Relaxed structures from a DFT study of SiMe3(NHSiMe3) adsorbed on fluorinated monoclinic HfO2(001), with 7.6 bridging F per nm²

They can include metastable forms and reference structures, such as a clean host or a free molecule. Learned potentials proposed many of the starting structures, and made any amorphous part.

A slab (C6F16H19Hf32NO56Si2), relaxed in r2SCAN+rVV10 with the first 28 atoms held:
132
Lattice="10.179 0 0 0 10.3684 0 0 0 34" pbc="T T F"
F 4.031 1.17 5
F 9.121 1.17 5
F 4.032 6.354 5
F 9.121 6.354 5
O 4.256 3.743 5.235
O 9.346 3.743 5.235
O 4.256 8.927 5.235
O 9.346 8.927 5.235
F 1.398 0.967 5.609
F 6.487 0.967 5.609
F 1.398 6.151 5.609
F 6.488 6.151 5.609
Hf 3.034 4.912 6.149
Hf 8.123 4.912 6.149
Hf 3.034 10.096 6.149
Hf 8.123 10.096 6.149
Hf 0.001 2.387 6.374
Hf 5.09 2.387 6.374
Hf 0.001 7.572 6.374
Hf 5.09 7.572 6.374
O 1.676 3.53 6.748
O 6.765 3.53 6.748
O 1.676 8.714 6.748
O 6.765 8.714 6.748
O 3.606 1.24 7.465
O 8.695 1.24 7.466
O 3.606 6.424 7.466
O 8.695 6.424 7.465
O 4.039 3.889 7.769
O 9.125 3.889 7.773
O 4.039 9.073 7.769
O 9.124 9.072 7.773
O 0.853 1.596 8.262
O 5.943 1.598 8.263
O 0.852 6.782 8.263
O 5.943 6.783 8.263
Hf 2.46 2.774 8.662
Hf 7.547 2.777 8.669
Hf 2.461 7.957 8.662
Hf 7.547 7.961 8.67
Hf 4.713 0.225 9.114
Hf 9.795 0.227 9.112
Hf 4.712 5.41 9.114
Hf 9.794 5.412 9.112
O 1.268 4.22 9.444
O 1.268 9.4 9.446
O 6.363 4.221 9.456
O 6.364 9.403 9.458
O 3.142 1.326 10.055
O 8.229 1.327 10.058
O 3.142 6.51 10.053
O 8.227 6.512 10.06
O 3.614 3.849 10.34
O 3.616 9.033 10.341
O 8.706 3.848 10.354
O 8.706 9.032 10.359
O 0.394 0.949 10.948
O 5.49 0.954 10.951
O 0.392 6.134 10.953
O 5.49 6.141 10.952
Hf 2.045 4.941 11.281
Hf 7.152 4.955 11.301
Hf 2.045 10.123 11.281
Hf 7.152 10.139 11.305
Hf 4.291 2.398 11.723
Hf 9.38 2.393 11.74
Hf 4.296 7.586 11.727
Hf 9.379 7.58 11.745
O 0.834 3.543 12.11
O 5.908 3.57 12.117
O 0.832 8.729 12.119
O 5.914 8.754 12.127
O 2.703 1.274 12.636
O 7.803 1.304 12.649
O 2.71 6.462 12.631
O 7.803 6.487 12.654
O 3.16 3.927 12.924
O 8.251 3.962 12.95
O 3.163 9.113 12.924
O 8.256 9.146 12.959
O 10.156 1.63 13.645
O 5.045 1.668 13.634
O 5.052 6.852 13.646
O 10.157 6.819 13.662
Hf 1.669 2.753 13.994
Hf 6.737 2.781 13.996
Hf 1.667 7.951 14.002
Hf 6.749 7.965 14.011
Hf 3.724 0.262 14.249
Hf 3.719 5.451 14.243
Hf 8.796 0.28 14.339
Hf 8.801 5.461 14.33
F 0.267 4.132 14.715
F 0.271 9.337 14.736
F 5.363 4.225 14.774
F 5.366 9.409 14.775
O 2.525 1.442 15.192
O 7.428 1.377 15.158
O 2.505 6.616 15.18
O 7.472 6.573 15.176
F 7.829 3.935 15.421
F 2.711 4.004 15.396
F 7.827 9.133 15.43
F 2.713 9.187 15.392
H 0.448 5.904 16.133
H 9.515 1.758 16.151
H 0.712 0.65 16.53
C 9.919 1.02 16.855
H 9.04 5.376 16.882
H 9.214 0.198 17.017
C 9.971 5.94 17.008
H 9.709 6.979 17.219
H 1.736 3.161 17.577
H 3.074 5.459 17.636
N 0.896 3.395 18.098
H 7.945 3.304 18.206
Si 10.066 2.034 18.439
Si 0.758 5.095 18.398
H 2.463 6.9 18.435
C 2.477 5.809 18.48
H 7.687 1.723 18.932
C 8.355 2.589 18.924
H 2.979 5.509 19.403
H 1.61 0.58 19.464
C 0.618 0.932 19.757
H 10.17 0.055 19.937
H 8.322 3.037 19.918
H 8.942 5.259 19.894
C 10.014 5.435 19.986
H 10.149 6.485 20.261
H 0.724 1.468 20.703
H 0.212 4.828 20.813

A slab (C6F16H19Hf32NO56Si2), relaxed in r2SCAN+rVV10 with the first 28 atoms held:
132
Lattice="10.179 0 0 0 10.3684 0 0 0 34" pbc="T T F"
F 4.031 1.17 5
F 9.121 1.17 5
F 4.032 6.354 5
F 9.121 6.354 5
O 4.256 3.743 5.235
O 9.346 3.743 5.235
O 4.256 8.927 5.235
O 9.346 8.927 5.235
F 1.398 0.967 5.609
F 6.487 0.967 5.609
F 1.398 6.151 5.609
F 6.488 6.151 5.609
Hf 3.034 4.912 6.149
Hf 8.123 4.912 6.149
Hf 3.034 10.096 6.149
Hf 8.123 10.096 6.149
Hf 0.001 2.387 6.374
Hf 5.09 2.387 6.374
Hf 0.001 7.572 6.374
Hf 5.09 7.572 6.374
O 1.676 3.53 6.748
O 6.765 3.53 6.748
O 1.676 8.714 6.748
O 6.765 8.714 6.748
O 3.606 1.24 7.465
O 8.695 1.24 7.466
O 3.606 6.424 7.466
O 8.695 6.424 7.465
O 4.039 3.889 7.77
O 9.124 3.888 7.774
O 4.039 9.073 7.769
O 9.126 9.073 7.772
O 0.852 1.598 8.263
O 5.942 1.6 8.263
O 0.852 6.781 8.264
O 5.943 6.783 8.264
Hf 2.461 2.772 8.662
Hf 7.546 2.777 8.67
Hf 2.461 7.958 8.661
Hf 7.548 7.961 8.668
Hf 4.712 0.225 9.113
Hf 9.794 0.228 9.112
Hf 4.715 5.408 9.114
Hf 9.795 5.41 9.112
O 1.269 4.216 9.446
O 1.269 9.405 9.442
O 6.365 4.219 9.46
O 6.365 9.406 9.454
O 3.143 1.326 10.053
O 8.228 1.327 10.061
O 3.142 6.509 10.055
O 8.229 6.51 10.058
O 3.618 3.848 10.342
O 3.614 9.033 10.337
O 8.707 3.847 10.362
O 8.707 9.031 10.352
O 0.39 0.949 10.954
O 5.491 0.956 10.952
O 0.393 6.129 10.951
O 5.49 6.137 10.953
Hf 2.045 4.936 11.281
Hf 7.155 4.955 11.309
Hf 2.046 10.126 11.278
Hf 7.154 10.14 11.299
Hf 4.301 2.403 11.727
Hf 9.38 2.396 11.747
Hf 4.289 7.581 11.72
Hf 9.38 7.576 11.738
O 0.837 3.539 12.117
O 5.92 3.569 12.13
O 0.837 8.723 12.106
O 5.908 8.753 12.112
O 2.714 1.278 12.629
O 2.7 6.457 12.636
O 7.804 6.491 12.649
O 7.804 1.304 12.656
O 3.165 3.929 12.924
O 3.16 9.113 12.921
O 8.252 9.148 12.944
O 8.26 3.966 12.966
O 5.057 1.669 13.649
O 5.037 6.856 13.629
O 10.16 1.63 13.664
O 10.153 6.819 13.652
Hf 1.669 2.763 14.001
Hf 6.755 2.78 14.017
Hf 1.669 7.938 13.988
Hf 6.734 7.964 13.987
Hf 3.724 0.267 14.238
Hf 3.724 5.445 14.249
Hf 8.803 0.272 14.328
Hf 8.794 5.47 14.354
F 0.27 4.141 14.729
F 0.28 9.325 14.705
F 5.367 4.226 14.774
F 5.368 9.413 14.768
O 7.399 6.548 15.149
O 2.507 1.426 15.18
O 7.482 1.387 15.181
O 2.523 6.625 15.192
F 7.831 3.946 15.437
F 2.712 4.003 15.392
F 7.834 9.105 15.41
F 2.726 9.182 15.393
H 0.43 0.715 16.177
H 0.566 5.96 16.178
H 9.259 7 16.406
C 9.903 6.222 16.823
H 9.072 0.035 16.898
C 9.963 0.65 17.058
H 9.315 5.338 17.087
H 9.634 1.655 17.331
H 1.933 8.459 17.357
H 3.044 0.579 17.634
N 1.149 8.527 18.003
H 2.602 5.732 18.151
Si 0.491 6.977 18.381
Si 0.824 10.182 18.401
C 2.451 0.712 18.541
H 2.308 1.788 18.672
C 1.841 5.814 18.931
H 1.45 4.81 19.113
H 8.478 7.704 19.298
H 3.03 0.34 19.389
C 9.315 7.099 19.653
H 2.327 6.161 19.845
H 8.93 6.097 19.854
H 9.046 9.934 19.944
C 10.056 10.34 20.001
H 9.969 1.032 20.25
H 9.661 7.519 20.599
H 0.393 9.849 20.829

A slab (C6F16H19Hf32NO56Si2), relaxed in r2SCAN+rVV10 with the first 28 atoms held:
132
Lattice="10.179 0 0 0 10.3684 0 0 0 34" pbc="T T F"
F 4.031 1.17 5
F 9.121 1.17 5
F 4.032 6.354 5
F 9.121 6.354 5
O 4.256 3.743 5.235
O 9.346 3.743 5.235
O 4.256 8.927 5.235
O 9.346 8.927 5.235
F 1.398 0.967 5.609
F 6.487 0.967 5.609
F 1.398 6.151 5.609
F 6.488 6.151 5.609
Hf 3.034 4.912 6.149
Hf 8.123 4.912 6.149
Hf 3.034 10.096 6.149
Hf 8.123 10.096 6.149
Hf 0.001 2.387 6.374
Hf 5.09 2.387 6.374
Hf 0.001 7.572 6.374
Hf 5.09 7.572 6.374
O 1.676 3.53 6.748
O 6.765 3.53 6.748
O 1.676 8.714 6.748
O 6.765 8.714 6.748
O 3.606 1.24 7.465
O 8.695 1.24 7.466
O 3.606 6.424 7.466
O 8.695 6.424 7.465
O 4.037 3.888 7.773
O 9.126 3.889 7.775
O 4.038 9.073 7.768
O 9.126 9.073 7.768
O 0.853 1.599 8.262
O 5.943 1.597 8.261
O 0.852 6.782 8.265
O 5.944 6.78 8.264
Hf 2.458 2.776 8.667
Hf 7.547 2.776 8.669
Hf 2.461 7.958 8.664
Hf 7.55 7.959 8.665
Hf 4.705 0.228 9.111
Hf 9.794 0.228 9.111
Hf 4.714 5.408 9.116
Hf 9.802 5.409 9.116
O 1.267 9.403 9.447
O 6.355 9.4 9.45
O 1.276 4.221 9.453
O 6.365 4.217 9.459
O 3.138 1.326 10.054
O 8.228 1.328 10.056
O 3.144 6.508 10.052
O 8.231 6.509 10.059
O 3.611 9.031 10.339
O 8.7 9.031 10.34
O 3.623 3.847 10.357
O 8.711 3.849 10.36
O 0.395 0.956 10.946
O 5.486 0.958 10.947
O 0.396 6.13 10.959
O 5.489 6.133 10.958
Hf 2.06 4.947 11.3
Hf 7.15 4.947 11.307
Hf 2.049 10.132 11.28
Hf 7.139 10.132 11.284
Hf 4.305 2.405 11.74
Hf 9.391 2.404 11.74
Hf 4.286 7.577 11.727
Hf 9.368 7.574 11.73
O 0.851 3.54 12.118
O 5.936 3.548 12.129
O 0.807 8.753 12.114
O 5.896 8.76 12.125
O 2.724 1.288 12.637
O 7.808 1.289 12.64
O 2.707 6.475 12.632
O 7.789 6.475 12.65
O 3.149 9.125 12.916
O 8.24 9.122 12.918
O 3.18 3.948 12.955
O 8.268 3.952 12.964
O 10.117 6.859 13.649
O 5.081 1.639 13.661
O 10.174 1.628 13.65
O 5.029 6.862 13.652
Hf 1.683 2.753 14.008
Hf 6.772 2.769 14.022
Hf 1.642 7.961 13.983
Hf 6.737 7.96 14
Hf 3.726 0.253 14.252
Hf 8.81 0.256 14.252
Hf 3.713 5.461 14.316
Hf 8.801 5.47 14.337
F 0.279 4.151 14.719
F 5.376 4.182 14.741
F 0.288 9.402 14.787
F 5.371 9.397 14.795
O 2.356 6.563 15.136
O 2.497 1.397 15.187
O 7.593 1.413 15.188
O 7.468 6.586 15.173
F 2.721 3.962 15.422
F 7.817 3.974 15.436
F 2.758 9.126 15.393
F 7.844 9.146 15.39
H 0.458 5.904 16.149
H 4.557 6.862 16.157
H 9.521 7.164 16.791
H 4.105 5.239 16.856
C 4.66 6.171 17.003
C 9.953 6.174 16.959
H 9.141 5.449 17.079
H 5.719 5.934 17.115
H 4.232 9.377 17.62
H 1.919 8.088 17.838
H 2.135 4.074 17.925
N 2.176 7.231 18.316
H 5.696 8.795 18.41
Si 0.855 6.131 18.509
Si 3.892 7.088 18.469
C 4.605 8.812 18.478
H 0.624 3.701 18.744
C 1.475 4.387 18.737
H 4.329 9.358 19.382
H 2.001 4.257 19.684
H 9.562 7.628 19.829
H 4.123 5.09 19.943
C 4.357 6.153 20.017
C 9.954 6.616 19.954
H 9.103 5.939 20.063
H 5.433 6.237 20.19
H 0.342 6.596 20.888
H 3.845 6.555 20.894

A slab (C6F16H19Hf32NO56Si2), relaxed in r2SCAN+rVV10 with the first 28 atoms held:
132
Lattice="10.179 0 0 0 10.3684 0 0 0 34" pbc="T T F"
F 4.031 1.17 5
F 9.121 1.17 5
F 4.032 6.354 5
F 9.121 6.354 5
O 4.256 3.743 5.235
O 9.346 3.743 5.235
O 4.256 8.927 5.235
O 9.346 8.927 5.235
F 1.398 0.967 5.609
F 6.487 0.967 5.609
F 1.398 6.151 5.609
F 6.488 6.151 5.609
Hf 3.034 4.912 6.149
Hf 8.123 4.912 6.149
Hf 3.034 10.096 6.149
Hf 8.123 10.096 6.149
Hf 0.001 2.387 6.374
Hf 5.09 2.387 6.374
Hf 0.001 7.572 6.374
Hf 5.09 7.572 6.374
O 1.676 3.53 6.748
O 6.765 3.53 6.748
O 1.676 8.714 6.748
O 6.765 8.714 6.748
O 3.606 1.24 7.465
O 8.695 1.24 7.466
O 3.606 6.424 7.466
O 8.695 6.424 7.465
O 4.039 3.889 7.77
O 9.124 3.888 7.773
O 4.039 9.073 7.769
O 9.125 9.073 7.772
O 0.852 1.597 8.263
O 5.942 1.599 8.263
O 0.853 6.78 8.262
O 5.943 6.783 8.263
Hf 2.461 2.773 8.662
Hf 7.546 2.777 8.67
Hf 2.46 7.958 8.662
Hf 7.547 7.961 8.669
Hf 4.712 0.226 9.114
Hf 9.794 0.228 9.113
Hf 4.713 5.409 9.114
Hf 9.795 5.411 9.112
O 1.267 4.215 9.447
O 1.268 9.403 9.444
O 6.363 4.219 9.459
O 6.363 9.405 9.456
O 3.142 1.326 10.053
O 8.227 1.327 10.06
O 3.141 6.51 10.055
O 8.228 6.51 10.057
O 3.616 3.848 10.342
O 3.614 9.033 10.34
O 8.706 3.847 10.359
O 8.705 9.032 10.354
O 0.394 6.133 10.948
O 0.391 0.95 10.953
O 5.49 0.956 10.952
O 5.49 6.139 10.951
Hf 2.044 4.938 11.282
Hf 7.152 4.955 11.305
Hf 2.045 10.125 11.281
Hf 7.152 10.139 11.301
Hf 4.295 2.401 11.727
Hf 9.378 2.396 11.745
Hf 4.29 7.582 11.723
Hf 9.38 7.577 11.739
O 0.831 3.545 12.12
O 5.913 3.57 12.127
O 0.833 8.727 12.111
O 5.908 8.754 12.117
O 2.709 1.277 12.632
O 2.703 6.458 12.636
O 7.803 6.489 12.648
O 7.802 1.304 12.654
O 3.162 3.928 12.924
O 3.16 9.111 12.925
O 8.251 9.147 12.95
O 8.255 3.962 12.959
O 5.051 1.668 13.647
O 10.155 6.815 13.646
O 5.044 6.852 13.633
O 10.155 1.635 13.663
Hf 1.666 2.766 14.003
Hf 6.747 2.78 14.011
Hf 1.669 7.937 13.995
Hf 6.736 7.965 13.995
Hf 3.718 0.266 14.244
Hf 3.723 5.446 14.249
Hf 8.799 0.277 14.33
Hf 8.796 5.464 14.339
F 0.27 4.152 14.737
F 0.268 9.318 14.714
F 5.365 4.225 14.776
F 5.363 9.409 14.773
O 2.503 1.43 15.181
O 7.467 1.387 15.176
O 2.525 6.626 15.192
O 7.426 6.559 15.157
F 7.827 3.947 15.43
F 2.713 4.002 15.392
F 7.829 9.117 15.42
F 2.712 9.187 15.398
H 0.441 0.717 16.14
H 9.515 6.95 16.152
H 0.717 5.846 16.525
H 9.024 0.195 16.874
C 9.923 6.212 16.853
C 9.953 0.76 17.006
H 9.221 5.387 17.013
H 9.69 1.801 17.207
H 1.724 8.373 17.588
H 3.032 0.354 17.66
N 0.879 8.594 18.107
H 7.924 8.448 18.216
Si 10.068 7.218 18.442
Si 0.723 10.291 18.411
C 2.432 0.655 18.52
H 2.399 1.747 18.523
H 7.7 6.865 18.949
C 8.35 7.744 18.935
H 2.942 0.325 19.428
H 1.64 5.785 19.448
C 0.643 6.117 19.747
H 8.883 0.065 19.877
H 0.033 5.226 19.92
H 8.315 8.195 19.927
C 9.952 0.25 19.986
H 10.073 1.301 20.265
H 0.743 6.645 20.698
H 0.142 10.012 20.816
